Relaxed structures from a DFT study of SiCl3 adsorbed on Sc/Si-terminated ScSi(010) (axes c < a < b)

They can include metastable forms and reference structures, such as a clean host or a free molecule. Learned potentials proposed many of the starting structures, and made any amorphous part.

A slab (Cl3Sc32Si33), relaxed in rev-vdW-DF2 with the first 32 atoms held:
68
Lattice="10.8048 0 0 -0.896 10.7675 0 0 0 25" pbc="T T F"
Sc 0.619 0.673 6
Sc 6.022 0.673 6
Sc 3.096 3.365 6
Sc 8.499 3.365 6
Sc 0.171 6.057 6
Sc 5.574 6.057 6
Sc 2.648 8.749 6
Sc 8.051 8.749 6
Si 3.321 0.673 6.562
Si 8.723 0.673 6.562
Si 0.395 3.365 6.562
Si 5.798 3.365 6.562
Si 2.873 6.057 6.562
Si 8.275 6.057 6.562
Si -0.053 8.749 6.562
Si 5.35 8.749 6.562
Si 4.559 2.019 8.182
Si 9.961 2.019 8.182
Si 1.634 4.711 8.182
Si 7.036 4.711 8.182
Si 4.111 7.403 8.182
Si 9.514 7.403 8.182
Si 1.186 10.095 8.182
Si 6.588 10.095 8.182
Sc 1.858 2.019 8.744
Sc 7.26 2.019 8.744
Sc 4.335 4.711 8.744
Sc 9.738 4.711 8.744
Sc 1.41 7.403 8.744
Sc 6.812 7.403 8.744
Sc 3.887 10.095 8.744
Sc 9.289 10.095 8.744
Sc 9.944 2.028 10.92
Sc 1.633 4.709 10.941
Sc 7.035 4.706 10.93
Sc 4.113 7.395 10.933
Sc 9.526 7.408 10.941
Sc 1.187 10.096 10.949
Sc 6.59 10.103 10.936
Sc 4.545 2.013 10.959
Si 1.857 2.025 11.499
Si 7.239 2.018 11.505
Si 4.33 4.701 11.522
Si 9.739 4.724 11.495
Si 1.407 7.388 11.49
Si 6.825 7.395 11.495
Si 3.886 10.101 11.504
Si 9.289 10.098 11.481
Si 0.564 0.721 13.059
Si 8.485 3.374 13.15
Si 5.588 6.043 13.143
Si 2.675 8.696 13.054
Si 8.097 8.755 13.141
Si 5.998 0.689 13.181
Si 3.083 3.335 13.184
Si 0.172 6.082 13.154
Sc 8.708 0.679 13.582
Sc 0.371 3.378 13.585
Sc 5.791 3.362 13.603
Sc 8.283 6.062 13.59
Sc 5.389 8.762 13.569
Sc 2.877 6.062 13.702
Sc 0.021 8.84 13.717
Sc 3.229 0.548 13.766
Si 3.978 8.71 15.742
Cl 1.053 10.086 15.723
Cl 2.783 6.846 16.198
Cl 3.923 9.585 17.654

A slab (Cl3Sc32Si33), relaxed in rev-vdW-DF2 with the first 32 atoms held:
68
Lattice="10.8048 0 0 -0.896 10.7675 0 0 0 25" pbc="T T F"
Sc 0.619 0.673 6
Sc 6.022 0.673 6
Sc 3.096 3.365 6
Sc 8.499 3.365 6
Sc 0.171 6.057 6
Sc 5.574 6.057 6
Sc 2.648 8.749 6
Sc 8.051 8.749 6
Si 3.321 0.673 6.562
Si 8.723 0.673 6.562
Si 0.395 3.365 6.562
Si 5.798 3.365 6.562
Si 2.873 6.057 6.562
Si 8.275 6.057 6.562
Si -0.053 8.749 6.562
Si 5.35 8.749 6.562
Si 4.559 2.019 8.182
Si 9.961 2.019 8.182
Si 1.634 4.711 8.182
Si 7.036 4.711 8.182
Si 4.111 7.403 8.182
Si 9.514 7.403 8.182
Si 1.186 10.095 8.182
Si 6.588 10.095 8.182
Sc 1.858 2.019 8.744
Sc 7.26 2.019 8.744
Sc 4.335 4.711 8.744
Sc 9.738 4.711 8.744
Sc 1.41 7.403 8.744
Sc 6.812 7.403 8.744
Sc 3.887 10.095 8.744
Sc 9.289 10.095 8.744
Sc 9.953 2.021 10.935
Sc 1.631 4.7 10.941
Sc 7.032 4.71 10.937
Sc 4.117 7.395 10.922
Sc 9.511 7.407 10.942
Sc 1.183 10.096 10.939
Sc 4.551 2.022 10.954
Sc 6.592 10.095 10.95
Si 1.858 2.02 11.509
Si 7.249 2.017 11.503
Si 4.327 4.709 11.523
Si 9.737 4.718 11.493
Si 1.4 7.381 11.469
Si 6.815 7.402 11.512
Si 3.898 10.105 11.473
Si 9.29 10.09 11.505
Si 2.67 8.707 12.983
Si 0.586 0.699 13.11
Si 0.167 6.077 13.146
Si 6.002 0.682 13.17
Si 3.087 3.351 13.18
Si 8.489 3.371 13.154
Si 5.578 6.053 13.151
Si 8.076 8.752 13.175
Sc 8.708 0.679 13.591
Sc 0.378 3.379 13.587
Sc 5.793 3.361 13.598
Sc 8.283 6.057 13.59
Sc 5.316 8.765 13.624
Sc 3.284 0.585 13.674
Sc 2.866 6.087 13.694
Sc 0.033 8.802 13.677
Si 3.659 8.784 15.767
Cl 1.472 9.926 15.787
Cl 2.676 6.756 16.199
Cl 4.021 9.351 17.785

A slab (Cl3Sc32Si33), relaxed in rev-vdW-DF2 with the first 32 atoms held:
68
Lattice="10.8048 0 0 -0.896 10.7675 0 0 0 25" pbc="T T F"
Sc 0.619 0.673 6
Sc 6.022 0.673 6
Sc 3.096 3.365 6
Sc 8.499 3.365 6
Sc 0.171 6.057 6
Sc 5.574 6.057 6
Sc 2.648 8.749 6
Sc 8.051 8.749 6
Si 3.321 0.673 6.562
Si 8.723 0.673 6.562
Si 0.395 3.365 6.562
Si 5.798 3.365 6.562
Si 2.873 6.057 6.562
Si 8.275 6.057 6.562
Si -0.053 8.749 6.562
Si 5.35 8.749 6.562
Si 4.559 2.019 8.182
Si 9.961 2.019 8.182
Si 1.634 4.711 8.182
Si 7.036 4.711 8.182
Si 4.111 7.403 8.182
Si 9.514 7.403 8.182
Si 1.186 10.095 8.182
Si 6.588 10.095 8.182
Sc 1.858 2.019 8.744
Sc 7.26 2.019 8.744
Sc 4.335 4.711 8.744
Sc 9.738 4.711 8.744
Sc 1.41 7.403 8.744
Sc 6.812 7.403 8.744
Sc 3.887 10.095 8.744
Sc 9.289 10.095 8.744
Sc 4.566 2.012 10.922
Sc 9.96 2.024 10.942
Sc 1.631 4.713 10.939
Sc 9.505 7.405 10.934
Sc 1.183 10.085 10.941
Sc 6.585 10.095 10.936
Sc 7.04 4.712 10.951
Sc 4.103 7.406 10.954
Si 1.85 1.998 11.469
Si 7.265 2.019 11.512
Si 4.346 4.722 11.473
Si 9.739 4.708 11.504
Si 1.41 7.404 11.509
Si 6.801 7.402 11.503
Si 3.879 10.093 11.522
Si 9.289 10.103 11.492
Si 3.119 3.324 12.985
Si 0.616 0.694 13.145
Si 0.138 6.085 13.11
Si 6.027 0.671 13.15
Si 8.526 3.369 13.173
Si 5.554 6.067 13.17
Si 2.639 8.735 13.18
Si 8.041 8.756 13.154
Sc 8.732 0.674 13.589
Sc 5.766 3.383 13.623
Sc 8.261 6.064 13.591
Sc 5.345 8.746 13.598
Sc -0.07 8.764 13.587
Sc 3.315 0.703 13.694
Sc 0.482 3.42 13.679
Sc 2.835 5.969 13.676
Si 4.114 3.395 15.763
Cl 1.919 4.545 15.787
Cl 3.122 1.372 16.198
Cl 4.475 3.965 17.781

A slab (Cl3Sc32Si33), relaxed in rev-vdW-DF2 with the first 32 atoms held:
68
Lattice="10.8048 0 0 -0.896 10.7675 0 0 0 25" pbc="T T F"
Sc 0.619 0.673 6
Sc 6.022 0.673 6
Sc 3.096 3.365 6
Sc 8.499 3.365 6
Sc 0.171 6.057 6
Sc 5.574 6.057 6
Sc 2.648 8.749 6
Sc 8.051 8.749 6
Si 3.321 0.673 6.562
Si 8.723 0.673 6.562
Si 0.395 3.365 6.562
Si 5.798 3.365 6.562
Si 2.873 6.057 6.562
Si 8.275 6.057 6.562
Si -0.053 8.749 6.562
Si 5.35 8.749 6.562
Si 4.559 2.019 8.182
Si 9.961 2.019 8.182
Si 1.634 4.711 8.182
Si 7.036 4.711 8.182
Si 4.111 7.403 8.182
Si 9.514 7.403 8.182
Si 1.186 10.095 8.182
Si 6.588 10.095 8.182
Sc 1.858 2.019 8.744
Sc 7.26 2.019 8.744
Sc 4.335 4.711 8.744
Sc 9.738 4.711 8.744
Sc 1.41 7.403 8.744
Sc 6.812 7.403 8.744
Sc 3.887 10.095 8.744
Sc 9.289 10.095 8.744
Sc 4.566 2.016 10.944
Sc 9.963 2.018 10.938
Sc 1.624 4.707 10.943
Sc 7.035 4.712 10.938
Sc 4.103 7.411 10.924
Sc 9.517 7.396 10.944
Sc 1.194 10.088 10.94
Sc 6.592 10.105 10.942
Si 1.867 2.018 11.494
Si 7.257 2.023 11.509
Si 4.323 4.709 11.477
Si 9.734 4.714 11.509
Si 1.411 7.395 11.516
Si 6.813 7.415 11.476
Si 3.895 10.095 11.516
Si 9.292 10.086 11.494
Si 5.544 6.085 13.021
Si 8.518 3.348 13.134
Si 3.113 3.362 13.144
Si 8.056 8.733 13.143
Si 0.627 0.666 13.157
Si 6.027 0.686 13.178
Si 0.159 6.05 13.178
Si 2.65 8.747 13.155
Sc 3.323 0.679 13.584
Sc 8.734 0.663 13.582
Sc 0.407 3.355 13.582
Sc 5.825 3.432 13.65
Sc -0.058 8.746 13.584
Sc 2.9 6.049 13.66
Sc 8.211 6.025 13.651
Sc 5.36 8.724 13.658
Cl 6.809 4.941 15.94
Cl 3.421 5.744 16.244
Cl 5.706 8.249 16.242
Si 5.367 6.264 17.248

A slab (Cl3Sc32Si33), relaxed in rev-vdW-DF2 with the first 32 atoms held:
68
Lattice="10.8048 0 0 -0.896 10.7675 0 0 0 25" pbc="T T F"
Sc 0.619 0.673 6
Sc 6.022 0.673 6
Sc 3.096 3.365 6
Sc 8.499 3.365 6
Sc 0.171 6.057 6
Sc 5.574 6.057 6
Sc 2.648 8.749 6
Sc 8.051 8.749 6
Si 3.321 0.673 6.562
Si 8.723 0.673 6.562
Si 0.395 3.365 6.562
Si 5.798 3.365 6.562
Si 2.873 6.057 6.562
Si 8.275 6.057 6.562
Si -0.053 8.749 6.562
Si 5.35 8.749 6.562
Si 4.559 2.019 8.182
Si 9.961 2.019 8.182
Si 1.634 4.711 8.182
Si 7.036 4.711 8.182
Si 4.111 7.403 8.182
Si 9.514 7.403 8.182
Si 1.186 10.095 8.182
Si 6.588 10.095 8.182
Sc 1.858 2.019 8.744
Sc 7.26 2.019 8.744
Sc 4.335 4.711 8.744
Sc 9.738 4.711 8.744
Sc 1.41 7.403 8.744
Sc 6.812 7.403 8.744
Sc 3.887 10.095 8.744
Sc 9.289 10.095 8.744
Sc 9.954 2.026 10.922
Sc 7.037 4.707 10.937
Sc 4.115 7.394 10.935
Sc 9.519 7.402 10.942
Sc 1.188 10.091 10.939
Sc 6.579 10.091 10.941
Sc 4.563 2.01 10.954
Sc 1.635 4.715 10.95
Si 1.868 2.031 11.473
Si 7.259 2.011 11.522
Si 4.335 4.699 11.503
Si 9.738 4.715 11.513
Si 1.407 7.403 11.504
Si 6.821 7.403 11.493
Si 3.889 10.095 11.508
Si 9.269 10.085 11.469
Si 0.576 0.692 12.985
Si 2.68 8.717 13.11
Si 8.073 8.747 13.146
Si 6.009 0.662 13.18
Si 3.108 3.346 13.17
Si 8.497 3.37 13.15
Si 5.582 6.048 13.154
Si 0.174 6.084 13.174
Sc 0.416 3.334 13.625
Sc 5.796 3.36 13.598
Sc 2.881 6.043 13.591
Sc 8.276 6.066 13.589
Sc 5.367 8.733 13.587
Sc 3.237 0.628 13.674
Sc 8.753 0.67 13.693
Sc -0.004 8.841 13.678
Si 0.564 1.685 15.771
Cl 0.996 10.366 15.787
Cl 9.435 0.538 16.199
Cl 1.101 2.094 17.788
